Relaxed structures: P63/mmc Sr(0001) on F-43m GaP(110)

5 cells of Sr(0001) on 4 of GaP(110), with [1-100] along [1-10]; the film is strained by +3.8% and +1.7% in the plane and −1.1% along its normal. The learned potential PET-MAD placed the film on the substrate, for up to three pairs of terminations. DFT then relaxed up to 6 Å on each side of the interface, with the rest of the substrate held and the rest of the film rigid, and the same atoms of each slab alone.

The interface (Ga40P40Sr20), relaxed in r2SCAN+rVV10:
100
Lattice="-7.6854 0 0 -3.8427 -10.8689 0 0 0 43.2" pbc="T T F"
P -7.692 -9.667 6.538
P -3.849 -9.667 6.538
P -7.692 -4.232 6.538
P -3.849 -4.232 6.538
Ga -9.613 -8.53 7.138
Ga -5.77 -8.53 7.138
Ga -5.77 -3.096 7.138
Ga -1.927 -3.096 7.138
Ga -7.686 -5.433 8.587
Ga -3.843 -5.433 8.587
Ga -3.843 0.001 8.587
Ga 0 0.001 8.587
P -9.609 -6.791 8.673
P -5.766 -6.791 8.673
P -5.766 -1.357 8.673
P -1.924 -1.357 8.673
P -7.686 -9.533 10.565
P -3.843 -9.533 10.565
Ga -9.606 -8.165 10.602
Ga -5.763 -8.165 10.602
P -7.686 -4.099 10.565
P -3.843 -4.099 10.565
Ga -5.763 -2.731 10.602
Ga -1.92 -2.731 10.602
P -9.607 -6.793 12.5
P -5.764 -6.793 12.5
Ga -7.685 -5.434 12.5
Ga -3.843 -5.434 12.5
P -5.764 -1.359 12.5
P -1.921 -1.359 12.5
Ga -3.843 0 12.5
Ga 0 0 12.5
P -7.685 -9.51 14.422
P -3.843 -9.51 14.422
Ga -9.607 -8.152 14.422
Ga -5.764 -8.152 14.422
P -7.685 -4.076 14.422
P -3.843 -4.076 14.422
Ga -5.764 -2.717 14.422
Ga -1.921 -2.717 14.422
P -9.607 -6.793 16.343
P -5.764 -6.793 16.343
Ga -7.685 -5.434 16.343
Ga -3.843 -5.434 16.343
P -5.764 -1.359 16.343
P -1.921 -1.359 16.343
Ga -3.843 0 16.343
Ga 0 0 16.343
P -7.685 -9.51 18.265
P -3.843 -9.51 18.265
Ga -9.607 -8.152 18.265
Ga -5.764 -8.152 18.265
P -7.685 -4.076 18.265
P -3.843 -4.076 18.265
Ga -5.764 -2.717 18.265
Ga -1.921 -2.717 18.265
P -9.593 -6.786 20.183
P -5.777 -6.786 20.185
Ga -7.685 -5.42 20.181
Ga -3.841 -5.425 20.203
P -5.768 -1.379 20.213
P -1.918 -1.378 20.212
Ga -7.686 -0.023 20.156
Ga -3.843 -0.028 20.171
P -3.842 -9.485 22.005
Ga -9.623 -8.132 22.108
Ga -5.748 -8.13 22.113
P -7.685 -4.124 22.129
P -3.838 -4.063 22.13
P -7.685 -9.561 22.172
Ga -5.806 -2.724 22.169
Ga -1.874 -2.718 22.17
Ga -3.837 -0.586 23.634
Ga -3.837 -10.456 24.106
P -9.6 -6.852 24.08
P -5.771 -6.845 24.084
Ga -3.838 -5.396 24.084
Ga -7.691 -5.385 24.159
P -5.893 -1.423 24.215
P -1.776 -1.409 24.213
Sr -7.686 -8.741 25.365
Sr -5.738 -3.998 26.109
Sr -1.949 -3.949 26.099
Sr -3.839 -7.723 26.244
Sr -7.628 -0.727 26.784
Sr -3.768 -0.718 29.371
Sr -7.605 -7.23 29.517
Sr -3.776 -5.045 29.926
Sr -3.763 -9.356 30.119
Sr -7.616 -2.976 30.084
Sr -6.311 -9.412 33.439
Sr -10.154 -7.238 33.439
Sr -6.311 -5.065 33.439
Sr -2.468 -2.891 33.439
Sr -6.311 -0.717 33.439
Sr -3.788 -9.402 36.851
Sr -7.631 -7.228 36.851
Sr -3.788 -5.054 36.851
Sr -7.631 -2.88 36.851
Sr -3.788 -0.707 36.851

The strained slab of P63/mmc Sr(0001) alone (Sr20), relaxed in r2SCAN+rVV10:
20
Lattice="-7.6854 0 0 -3.8427 -10.8689 0 0 0 24" pbc="T T F"
Sr -6.334 -9.387 6.848
Sr -10.177 -7.213 6.848
Sr -6.334 -5.04 6.848
Sr -2.492 -2.866 6.848
Sr -6.334 -0.692 6.848
Sr -3.822 -9.388 10.262
Sr -7.665 -7.215 10.262
Sr -3.822 -5.041 10.262
Sr -7.665 -2.867 10.262
Sr -3.822 -0.693 10.262
Sr -6.286 -9.398 13.74
Sr -10.129 -7.224 13.74
Sr -6.286 -5.051 13.74
Sr -2.443 -2.877 13.74
Sr -6.286 -0.703 13.74
Sr -3.764 -9.388 17.152
Sr -7.606 -7.214 17.152
Sr -3.764 -5.04 17.152
Sr -7.606 -2.866 17.152
Sr -3.763 -0.693 17.152
